Relaxed surfaces of InSbHf6 (Pm-3)

Miller indices refer to the conventional cell with roughly a = 5.6 Å. A slab's termination, or an adsorbate's site, needn't be the most stable one. Unless it was free, the lattice is the bulk crystal's, which may come from another functional.

A (100) slab (18 Hf, 3 In and 3 Sb atoms), relaxed in r2SCAN with the first 8 atoms held:
24
Lattice="5.5647 0 0 0 5.5647 0 0 0 30.2957" pbc="T T F"
Hf 0 2.782 13.065
In 0 0 14.449
Hf 2.782 1.384 14.449
Hf 2.782 4.181 14.449
Hf 0 2.782 15.833
Hf 1.384 0 17.231
Hf 4.181 0 17.231
Sb 2.782 2.782 17.231
Hf 0 2.782 7.576
In 0 0 8.745
Hf 2.782 1.434 8.992
Hf 2.782 4.13 8.992
Hf 0 2.782 10.245
Hf 1.397 0 11.667
Hf 4.168 0 11.667
Sb 2.782 2.782 11.704
Hf 0 2.782 18.682
In 0 0 19.977
Hf 2.782 1.385 20.012
Hf 2.782 4.18 20.012
Hf 0 2.782 21.622
Hf 1.403 0 22.6
Hf 4.162 0 22.6
Sb 2.782 2.782 22.789

A (100) slab (36 Hf, 6 In and 6 Sb atoms), relaxed in r2SCAN with the first 18 atoms held:
48
Lattice="7.8697 0 0 0 7.8697 0 0 0 31.6942" pbc="T T F"
Hf 1.967 1.967 13.065
Hf 5.902 5.902 13.065
In 0 0 14.449
Hf 4.924 0.989 14.449
Hf 6.881 2.946 14.449
In 3.935 3.935 14.449
Hf 0.989 4.924 14.449
Hf 2.946 6.881 14.449
Hf 1.967 1.967 15.833
Hf 5.902 5.902 15.833
Sb 3.935 0 17.231
Hf 6.891 0.979 17.231
Hf 4.913 2.956 17.231
Sb 0 3.935 17.231
Hf 2.956 4.913 17.231
Hf 0.979 6.891 17.231
Hf 1.967 1.967 18.629
Hf 5.902 5.902 18.629
Hf 1.967 1.967 7.636
In 0 0 8.809
In 3.934 3.934 8.809
Hf 4.867 1.01 9.054
Hf 6.937 2.925 9.054
Hf 1.01 4.867 9.054
Hf 2.925 6.937 9.054
Hf 5.902 5.902 10.102
Hf 1.967 1.967 10.287
Hf 6.855 0.956 11.66
Hf 4.95 2.979 11.66
Sb 7.862 3.943 11.72
Hf 2.979 4.95 11.66
Hf 0.956 6.855 11.66
Sb 3.943 7.862 11.72
In 0.005 0.005 19.979
Hf 4.908 1.009 20.022
Hf 6.897 2.926 20.022
In 3.93 3.93 19.979
Hf 1.009 4.908 20.022
Hf 2.926 6.897 20.022
Hf 5.902 5.902 21.373
Hf 1.967 1.967 21.618
Hf 6.882 0.951 22.66
Hf 4.923 2.984 22.66
Hf 2.984 4.923 22.66
Hf 0.951 6.882 22.66
Sb 7.862 3.943 22.82
Sb 3.943 7.862 22.82
Hf 5.902 5.902 24.054

A (211) slab (30 Hf, 5 In and 5 Sb atoms), relaxed in r2SCAN:
40
Lattice="7.8697 0 0 0 9.6384 0 0 0 25.229" pbc="T T F"
Hf 1.2 2.693 7.716
Hf 6.701 7.467 7.727
Hf 6.102 3.848 8.038
In 3.872 6.324 8.021
Hf 1.759 8.625 8.047
Sb 4.028 1.563 8.076
Hf 7.049 0.824 8.644
Hf 0.871 5.656 8.684
Hf 2.943 4.018 9.797
Hf 4.937 8.84 9.761
Hf 1.998 0.828 10.242
Hf 5.873 5.647 10.224
In 0.004 3.223 10.4
Sb 7.857 8.042 10.404
Hf 2.904 7.234 10.811
Hf 4.953 2.413 10.887
Hf 6.881 0.808 12.047
Hf 0.995 5.619 12.066
In 3.935 0 12.614
Hf 1.978 2.42 12.602
Sb 3.935 4.819 12.614
Hf 5.892 7.218 12.627
Hf 6.875 4.02 13.163
Hf 0.989 8.83 13.182
Hf 2.916 7.226 14.342
Hf 4.966 2.405 14.418
Sb 0.012 1.596 14.825
In 7.866 6.416 14.829
Hf 1.997 3.991 15.005
Hf 5.872 8.81 14.987
Hf 4.927 5.62 15.432
Hf 2.933 0.799 15.468
Hf 6.999 3.982 16.545
Hf 0.82 8.814 16.584
Hf 6.111 1.013 17.182
In 3.998 3.315 17.208
Hf 1.768 5.79 17.191
Sb 3.841 8.075 17.153
Hf 1.168 2.172 17.502
Hf 6.67 6.946 17.513

A (201) slab (60 Hf, 10 In and 10 Sb atoms), relaxed in r2SCAN:
80
Lattice="5.5647 0 0 0 24.8862 0 0 0 27.4431" pbc="T T F"
Sb 2.782 1.421 7.616
Hf 2.782 21.002 8.341
Hf 2.782 8.529 8.351
In 0 9.973 8.548
Hf 0 0.87 8.587
In 0 22.448 8.555
Hf 0 13.394 8.67
Hf 0 6.906 8.873
Hf 1.355 16.211 8.944
Hf 4.21 16.211 8.944
Hf 0 19.349 8.869
Hf 1.37 3.764 8.953
Hf 4.195 3.764 8.953
Hf 2.782 11.163 9.286
Hf 2.782 23.663 9.275
Sb 2.782 18.635 10.149
Sb 2.782 6.175 10.179
Hf 2.782 13.74 10.394
Hf 2.782 1.233 10.604
Hf 0 11.849 11.018
Hf 1.386 8.685 11.13
Hf 4.179 8.685 11.13
Hf 1.384 21.132 11.121
Hf 4.181 21.132 11.121
Hf 0 24.25 11.054
In 0 2.432 11.283
Hf 0 5.526 11.315
In 0 14.91 11.29
Hf 0 17.969 11.302
Hf 2.782 3.681 11.989
Hf 2.782 16.136 11.952
Sb 2.782 11.248 12.345
Sb 2.782 23.657 12.403
Hf 2.782 6.194 13.212
Hf 2.782 18.646 13.199
Hf 0 10.645 13.617
Hf 1.385 1.235 13.745
Hf 4.18 1.235 13.745
In 0 7.466 13.722
Hf 1.385 13.696 13.698
Hf 4.18 13.696 13.698
In 0 19.909 13.722
Hf 0 23.078 13.652
Hf 0 4.287 13.826
Hf 0 16.74 13.791
Hf 2.782 8.738 14.231
Hf 2.782 21.172 14.244
Sb 2.782 16.161 15.04
Sb 2.782 3.684 15.098
Hf 2.782 11.251 15.454
Hf 2.782 23.682 15.491
Hf 0 9.406 16.128
Hf 0 21.849 16.142
In 0 0.022 16.153
In 0 12.5 16.16
Hf 1.386 6.247 16.313
Hf 4.179 6.247 16.313
Hf 1.384 18.686 16.322
Hf 4.181 18.686 16.322
Hf 0 3.083 16.425
Hf 0 15.568 16.389
Hf 2.782 13.699 16.839
Hf 2.782 1.192 17.049
Sb 2.782 8.757 17.264
Sb 2.782 21.183 17.294
Hf 2.782 3.769 18.157
Hf 2.782 16.155 18.168
Hf 1.37 11.168 18.49
Hf 4.195 11.168 18.49
Hf 1.355 23.606 18.499
Hf 4.21 23.606 18.499
Hf 0 8.026 18.57
Hf 0 20.469 18.575
Hf 0 1.538 18.773
In 0 4.958 18.895
Hf 0 14.062 18.856
In 0 17.369 18.888
Hf 2.782 6.402 19.092
Hf 2.782 18.815 19.102
Sb 2.782 13.511 19.827

A (110) slab (18 Hf, 3 In and 3 Sb atoms), relaxed in r2SCAN with the first 8 atoms held:
24
Lattice="5.5647 0 0 0 7.8697 0 0 0 25.826" pbc="T T F"
Sb 2.782 0 11.435
In 0 3.935 11.435
Hf 2.782 4.913 12.413
Hf 0 6.881 12.424
Hf 1.384 1.967 13.402
Hf 4.181 1.967 13.402
Hf 0 4.924 14.381
Hf 2.782 6.891 14.391
In 0 0.1 7.606
Sb 2.782 3.835 7.658
Hf 0 3.106 8.413
Hf 2.782 0.924 8.467
Hf 1.386 5.903 9.454
Hf 4.179 5.903 9.454
Hf 0 1.008 10.397
Hf 2.782 2.918 10.494
In 0 0.043 15.318
Sb 2.782 3.889 15.318
Hf 2.782 0.973 16.53
Hf 0 2.949 16.534
Hf 1.39 5.881 17.209
Hf 4.175 5.881 17.209
Hf 0 0.607 18.203
Hf 2.782 3.306 18.196

A (111) slab (48 Hf, 8 In and 8 Sb atoms), relaxed in r2SCAN:
64
Lattice="7.8697 0 0 0 13.6307 0 0 0 27.8512" pbc="T T F"
In 0.015 13.62 7.644
Hf 3.19 0.516 8.354
Hf 5.715 2.429 8.353
Hf 2.804 3.56 8.368
Hf 7.283 7.509 8.42
Hf 1.755 9.431 8.386
Hf 6.783 10.595 8.36
Sb 7.833 4.521 9.091
Sb 3.966 11.358 9.198
Hf 5.928 0.025 9.919
Hf 1.021 1.652 9.912
Hf 4.809 5.071 9.876
Hf 2.003 6.931 9.872
Hf 4.961 8.442 9.884
Hf 0.944 11.937 9.93
In 3.939 2.227 10.773
In 7.86 9.135 10.795
Hf 1.976 4.531 11.411
Hf 6.877 6.266 11.408
Hf 6.876 2.858 11.469
Hf 2.953 9.637 11.491
Hf 5.892 11.366 11.538
Hf 2.964 13.037 11.551
Sb 3.932 6.814 12.335
Sb 0.004 -0.001 12.355
Hf 4.915 0.54 13.145
Hf 1.954 2.296 13.114
Hf 4.922 3.983 13.088
Hf 0.992 7.377 13.079
Hf 5.883 9.085 13.118
Hf 1.007 10.795 13.141
In 7.864 4.57 13.875
In 3.94 11.332 13.976
Hf 6.89 1.731 14.706
Hf 2.928 5.107 14.711
Hf 5.921 6.818 14.733
Hf 1.98 13.607 14.737
Hf 2.943 8.525 14.772
Hf 6.883 11.919 14.763
Sb 3.931 2.273 15.496
Sb 0.003 9.088 15.516
Hf 0.971 2.866 16.3
Hf 5.912 4.537 16.313
Hf 0.982 6.265 16.361
Hf 4.927 9.636 16.444
Hf 1.958 11.371 16.44
Hf 4.929 13.044 16.382
In 7.865 0.045 17.078
In 3.945 6.768 17.056
Hf 2.914 0.62 17.939
Hf 5.877 2.247 17.932
Hf 2.991 3.965 17.921
Hf 6.844 7.461 17.967
Hf 1.931 8.972 17.979
Hf 6.995 10.831 17.975
Sb 7.839 4.544 18.653
Sb 3.972 11.381 18.761
Hf 4.521 8.393 19.431
Hf 0.745 1.756 19.497
Hf 5.021 5.308 19.491
Hf 2.18 6.472 19.466
Hf 1.131 12.342 19.483
Hf 6.09 13.474 19.499
In 3.92 2.282 20.207

A (210) slab (60 Hf, 10 In and 10 Sb atoms), relaxed in r2SCAN with the first 30 atoms held:
80
Lattice="11.1294 0 0 0 12.4431 0 0 0 27.4431" pbc="T T F"
In 0 9.954 11.858
In 5.565 9.954 11.858
Hf 0 2.495 12.477
Hf 5.565 2.495 12.477
Sb 2.782 1.244 13.103
Sb 8.347 1.244 13.103
Hf 2.782 4.358 13.109
Hf 8.347 4.358 13.109
Hf 1.384 7.466 13.103
Hf 4.181 7.466 13.103
Hf 6.949 7.466 13.103
Hf 9.746 7.466 13.103
Hf 2.782 10.573 13.096
Hf 8.347 10.573 13.096
Hf 0 12.437 13.728
Hf 5.565 12.437 13.728
In 0 4.977 14.347
In 5.565 4.977 14.347
Hf 0 9.961 14.966
Hf 5.565 9.961 14.966
Hf 1.384 2.489 15.591
Hf 4.181 2.489 15.591
Hf 6.949 2.489 15.591
Hf 9.746 2.489 15.591
Hf 2.782 5.596 15.585
Hf 8.347 5.596 15.585
Sb 2.782 8.71 15.591
Sb 8.347 8.71 15.591
Hf 2.782 11.824 15.598
Hf 8.347 11.824 15.598
Hf 0 0.072 7.736
Hf 2.79 7.782 8.128
Hf 8.34 7.782 8.128
Sb 2.714 11.155 8.091
Sb 8.416 11.155 8.091
Hf 2.707 1.672 8.247
Hf 8.422 1.672 8.247
Hf 1.428 5.01 8.413
Hf 4.148 5.026 8.406
Hf 6.982 5.026 8.406
Hf 9.702 5.01 8.413
Hf 0 9.952 8.78
Hf 5.565 10.351 8.845
In 5.565 2.422 9.29
In 0 2.507 9.392
Hf 5.565 7.533 9.75
Hf 0 7.443 9.877
Hf 2.836 9.354 10.51
Hf 8.294 9.354 10.51
Hf 1.381 0.012 10.562
Hf 9.749 0.012 10.562
Hf 2.824 3.154 10.569
Hf 8.306 3.154 10.569
Hf 4.162 12.433 10.632
Hf 6.968 12.433 10.632
Sb 2.798 6.29 10.718
Sb 8.332 6.29 10.718
Hf 0 5.032 11.302
Hf 5.565 5.041 11.261
Hf 0 7.444 16.212
Hf 5.565 7.46 16.239
In 5.565 0.005 16.705
In 0 0.01 16.861
Hf 5.565 5.001 17.447
Hf 0 5.044 17.463
Hf 1.379 9.966 17.946
Hf 9.751 9.966 17.946
Hf 4.144 10.038 17.96
Hf 6.985 10.038 17.96
Hf 2.953 0.669 18.134
Hf 8.177 0.669 18.134
Sb 2.766 3.763 18.067
Sb 8.363 3.763 18.067
Hf 2.778 6.997 18.125
Hf 8.352 6.997 18.125
Hf 0 2.467 18.436
Hf 5.565 2.363 18.521
In 0 7.56 19.214
In 5.565 7.604 19.221
Hf 5.565 12.144 19.606

A (221) slab (72 Hf, 12 In and 12 Sb atoms), relaxed in r2SCAN:
96
Lattice="12.4431 0 0 -4.9772 14.9317 0 0 0 26.1294" pbc="T T F"
Sb 1.189 0.369 7.655
Hf 8.545 6.375 7.717
Hf 6.081 13.766 7.693
Hf 8.554 0.479 8.179
Hf 6.044 7.953 8.168
Hf 5.876 4.923 8.424
In 2.616 5.098 8.399
Hf 3.369 12.369 8.434
In 0.092 12.593 8.404
Hf -0.501 4.702 8.496
Hf -3.027 12.302 8.484
Hf 11.102 1.623 8.986
Hf 8.579 9.122 9.014
Hf 3.704 0.454 9.238
Hf 8.855 4.002 9.32
Hf 1.196 7.912 9.302
Hf 6.332 11.413 9.347
Sb 6.262 2.081 9.416
Sb 3.756 9.532 9.407
Hf 1.245 2.563 9.779
Hf -1.259 10.06 9.775
Hf -1.815 6.669 10.121
Hf 4.395 6.565 10.295
Hf -4.35 14.027 10.294
Hf 1.916 14.03 10.302
In 7.481 6.578 10.421
In 5.001 14.031 10.421
Hf 3.767 3.381 10.702
Hf 1.26 10.821 10.695
Hf 1.222 5.655 11.024
Hf -1.279 13.102 11.032
Hf 8.719 1.843 11.211
Sb -1.226 3.752 11.248
Hf 6.227 9.303 11.229
Sb -3.731 11.196 11.278
Hf 6.241 4.098 11.73
Hf 3.738 11.561 11.711
Hf 11.833 0.827 12.123
In 2.493 0.872 12.068
Hf 5.6 0.851 12.117
In 0.006 8.347 12.085
Hf 3.096 8.316 12.108
Hf 9.367 8.311 12.082
Hf 8.723 4.914 12.633
Hf 6.224 12.349 12.671
Hf 1.265 3.585 13.023
Hf -1.234 11.041 13.021
Sb 3.735 5.399 13.065
Hf 6.212 7.209 13.108
Sb 1.242 12.851 13.064
Hf 3.713 14.665 13.107
Hf -1.247 5.901 13.459
Hf -3.746 13.336 13.496
Hf 4.354 2.468 14.012
Hf 10.565 2.491 14.007
Hf 1.881 9.934 14.022
In 4.972 9.903 14.045
Hf 8.053 9.939 14.048
In 7.461 2.446 14.061
Hf 1.239 6.689 14.419
Hf -1.264 14.152 14.4
Hf 1.235 1.475 14.918
Sb 8.708 7.054 14.852
Hf -1.25 8.947 14.9
Sb 6.204 14.497 14.881
Hf 6.256 5.148 15.097
Hf 3.755 12.595 15.106
Hf 3.717 7.429 15.434
Hf 1.21 14.869 15.427
In -0.024 4.219 15.708
In -2.504 11.671 15.708
Hf 3.061 4.22 15.827
Hf 9.327 4.223 15.836
Hf 0.582 11.684 15.835
Hf 6.793 11.581 16.008
Hf 8.709 0.755 16.35
Hf 6.236 8.19 16.355
Sb 3.692 1.237 16.714
Sb 1.221 8.718 16.723
Hf -1.355 6.837 16.783
Hf 3.782 10.338 16.827
Hf -3.878 14.248 16.81
Hf 6.251 2.864 16.892
Hf 11.296 1.695 17.143
Hf 8.842 9.128 17.115
Hf 8.004 5.948 17.645
Hf 5.478 13.548 17.634
In 4.885 5.657 17.726
Hf 1.608 5.881 17.696
In 2.362 13.152 17.731
Hf -0.899 13.327 17.706
Hf 1.4 2.839 17.951
Hf -1.067 10.297 17.962
Hf -1.103 4.484 18.437
Hf -3.568 11.874 18.413
Sb 8.765 2.949 18.474

A (321) slab (42 Hf, 7 In and 7 Sb atoms), relaxed in r2SCAN with the first 20 atoms held:
56
Lattice="9.6384 0 0 3.2128 12.0212 0 0 0 25.4106" pbc="T T F"
Hf 2.405 4.509 10.84
Hf 10.446 7.519 10.844
Hf 8.831 5.361 11.592
Hf 7.233 8.371 11.596
Hf 2.405 1.292 11.966
Hf 4.02 7.294 11.958
Sb 4.819 10.304 11.962
In 9.638 10.304 11.962
Hf 8.831 0.216 12.328
Hf 7.233 3.226 12.332
Hf 5.618 1.068 13.079
Hf 4.02 4.077 13.083
Hf 0.807 3.001 13.445
Sb 1.606 6.011 13.449
In 6.426 6.011 13.449
Hf 12.044 9.02 13.453
Hf 8.831 7.944 13.815
Hf 7.233 10.953 13.819
Hf 5.618 8.796 14.566
Hf 4.02 11.805 14.57
Sb 11.19 11.208 7.636
Hf 9.076 1.944 7.694
Hf 5.422 1.321 7.966
Hf 4.263 4.205 8.161
Hf 10.3 4.776 8.608
Hf 2.425 2.07 8.724
Hf 7.255 3.724 8.981
Sb 7.995 6.842 9.015
In 3.155 6.871 9.019
Hf 9.091 9.675 9.069
Hf 5.473 8.88 9.39
Hf 4.074 11.813 9.373
Hf 7.156 0.669 10.095
Hf 12.07 9.67 10.135
Hf 7.209 11.544 10.302
In 9.621 2.556 10.548
Hf 5.66 5.568 10.491
Sb 4.806 2.576 10.577
In 3.215 1.731 14.85
Sb 8.015 1.732 14.853
Hf 10.403 10.748 14.925
Hf 8.809 4.746 15.007
Hf 4.017 6.649 15.272
Hf 5.58 3.744 15.463
Hf 2.347 4.49 15.95
Hf 10.513 7.432 16.115
Hf 5.581 0.601 16.439
Hf 7.108 6.584 16.378
In 3.265 9.418 16.397
Sb 8.088 9.462 16.388
Hf 0.782 2.209 16.723
Hf 5.773 11.576 16.827
Hf 8.572 0.064 17.246
Hf 7.496 2.922 17.487
Hf 3.709 2.371 17.692
In 9.637 5.095 17.832

A (312) slab (42 Hf, 7 In and 7 Sb atoms), relaxed in r2SCAN with the first 18 atoms held:
56
Lattice="9.6384 0 0 -3.2128 12.0212 0 0 0 25.0408" pbc="T T F"
Hf 5.618 7.948 10.852
Hf -2.405 10.949 10.856
Hf 2.405 7.083 11.588
Hf 4.02 10.084 11.592
Hf 0.807 2.151 11.962
In 0 5.152 11.966
Sb 4.819 5.152 11.966
Hf -0.807 8.153 11.969
Hf 5.618 0.22 12.339
Hf 7.233 3.221 12.343
Hf 4.02 2.356 13.079
Hf -0.807 11.376 13.075
Hf 7.233 6.444 13.449
Hf 8.831 0.425 13.457
Sb 1.606 9.445 13.453
In 6.426 9.445 13.453
Hf 2.405 4.514 13.827
Hf 4.02 7.514 13.83
In 6.279 4.37 7.574
Hf 7.435 1.496 7.697
Sb 1.599 4.136 7.66
Hf 5.75 7.406 7.83
Hf 3.873 2.156 7.872
Hf -0.515 11.255 8.091
Hf 5.529 10.666 8.546
Hf 0.822 1.347 8.66
In 3.166 8.562 8.925
Hf 3.97 5.598 9.004
Hf 2.453 11.694 9.003
Sb -1.561 8.601 9.086
Hf 0.677 6.514 9.286
Hf -0.829 3.598 9.393
Hf 5.64 2.736 10.026
Hf 7.229 5.814 10.137
Sb 8.043 0.845 10.547
In 3.222 0.86 10.531
Hf 2.428 3.856 10.5
Hf 0.883 9.872 10.499
Hf 0.828 6.676 14.549
Hf -0.854 3.644 14.615
In 6.38 1.687 14.823
Sb 1.628 1.725 14.889
Hf 5.587 4.652 14.876
Hf 4.032 10.697 15.114
Hf -0.837 8.847 15.241
Hf 0.898 11.671 15.405
Hf 5.739 8.043 16.046
Hf -2.511 10.948 15.975
Hf 2.204 8.757 16.287
Sb -1.575 6.074 16.382
Hf 4.008 2.757 16.455
In 3.373 5.929 16.481
Hf 8.772 1.277 16.607
Hf 0.935 4.241 16.64
Hf 6.911 3.37 17.215
Hf 6.011 0.472 17.451

A (312) slab (84 Hf, 14 In and 14 Sb atoms), relaxed in r2SCAN:
112
Lattice="12.4431 0 0 4.9772 18.6231 0 0 0 26.1504" pbc="T T F"
Hf 10.963 16.541 7.607
Hf 8.429 18.158 7.863
Hf 5.977 0.791 8.41
Hf 3.646 3.324 8.394
In 2.563 6.126 8.532
In 5.105 15.419 8.637
Sb 1.156 1.353 8.722
Hf 5.524 5.782 8.74
Sb 3.617 10.719 8.715
Hf 8.325 15.229 8.653
Hf 12.014 5.679 8.791
Hf 14.476 15.091 8.774
Hf 13.567 9.065 8.981
Hf 16.062 18.237 9.026
Hf 8.653 1.653 9.168
Hf 11.035 10.948 9.166
Hf 8.922 5.229 9.644
Hf 11.367 14.518 9.617
Hf 13.58 12.149 9.782
Hf 11.119 2.792 9.863
In 7.475 8.047 9.877
Hf 10.672 7.92 10.043
Hf 4.439 8.039 10.04
Hf 13.065 17.27 9.966
Sb 6.239 3.272 10.157
Sb 8.736 12.677 10.16
Hf 6.884 17.214 10.232
Hf 6.135 11.055 10.319
In 9.952 17.237 10.254
Hf 3.713 1.428 10.453
Hf 1.24 3.858 10.491
Hf 3.69 13.198 10.507
Hf 3.808 4.79 11.103
Hf 13.669 7.157 11.073
Hf 6.225 14.175 11.229
Hf 16.154 16.37 11.177
Hf 9.313 9.93 11.536
Hf 0.537 0.619 11.617
Hf 6.817 0.643 11.587
Sb 11.218 5.328 11.637
Hf 3.103 9.971 11.554
In 12.436 9.99 11.627
In 9.914 0.569 11.696
Sb 13.676 14.653 11.661
Hf 6.318 5.836 11.785
Hf 8.757 3.461 11.904
Hf 11.208 12.828 11.933
Hf 8.71 15.126 12.023
Hf 8.748 6.866 12.503
Hf 6.272 9.157 12.516
Hf 11.227 16.105 12.719
Hf 8.671 18.416 12.741
Sb 3.777 7.331 12.974
Hf 8.074 11.978 13.041
Hf 11.818 2.646 13.062
In 2.489 2.66 13.075
Hf 5.603 2.675 13.089
In 4.977 11.972 13.075
Hf 14.324 11.966 13.109
Sb 6.178 16.613 13.177
Hf 13.726 5.528 13.409
Hf 11.171 7.839 13.432
Hf 16.126 14.787 13.634
Hf 13.649 17.078 13.647
Hf 13.687 8.818 14.127
Hf 8.664 1.86 14.246
Hf 11.19 11.116 14.217
Hf 16.08 18.108 14.366
Hf 4.44 4.702 14.533
In 7.507 4.752 14.454
Sb 8.722 9.291 14.49
In 9.961 13.954 14.523
Sb 11.179 18.617 14.513
Hf 10.603 4.678 14.564
Hf 6.851 13.973 14.596
Hf 13.085 14.015 14.614
Hf 3.73 9.769 14.922
Hf 1.169 0.531 15.047
Hf 6.243 7.574 14.973
Hf 8.728 16.787 15.078
Hf 6.264 10.746 15.644
Hf 3.737 1.463 15.659
Hf 1.264 3.893 15.697
Hf 3.819 12.889 15.831
Hf 3.071 6.73 15.919
In 12.446 6.707 15.897
Sb 11.181 2.049 15.994
Sb 13.662 11.267 15.99
Hf 5.515 15.905 16.11
Hf 11.725 16.024 16.107
Hf 9.333 6.674 16.184
Hf 6.301 2.529 16.287
In 14.923 15.897 16.273
Hf 8.818 11.795 16.369
Hf 8.498 0.092 16.506
Hf 11.031 9.426 16.533
Hf 8.768 3.668 16.982
Hf 11.363 12.996 16.984
Hf 6.335 5.707 17.124
Hf 8.831 14.879 17.17
Sb 3.821 3.968 17.428
Hf 7.922 8.853 17.376
Sb 6.338 13.225 17.435
Hf 16.874 18.162 17.41
Hf 10.383 18.265 17.359
In 4.85 8.525 17.513
Hf 14.073 8.715 17.498
In 7.391 17.818 17.618
Hf 11.444 4.53 17.74
Hf 1.331 1.997 17.757
Hf 13.969 5.786 18.287
Hf 11.434 7.403 18.544
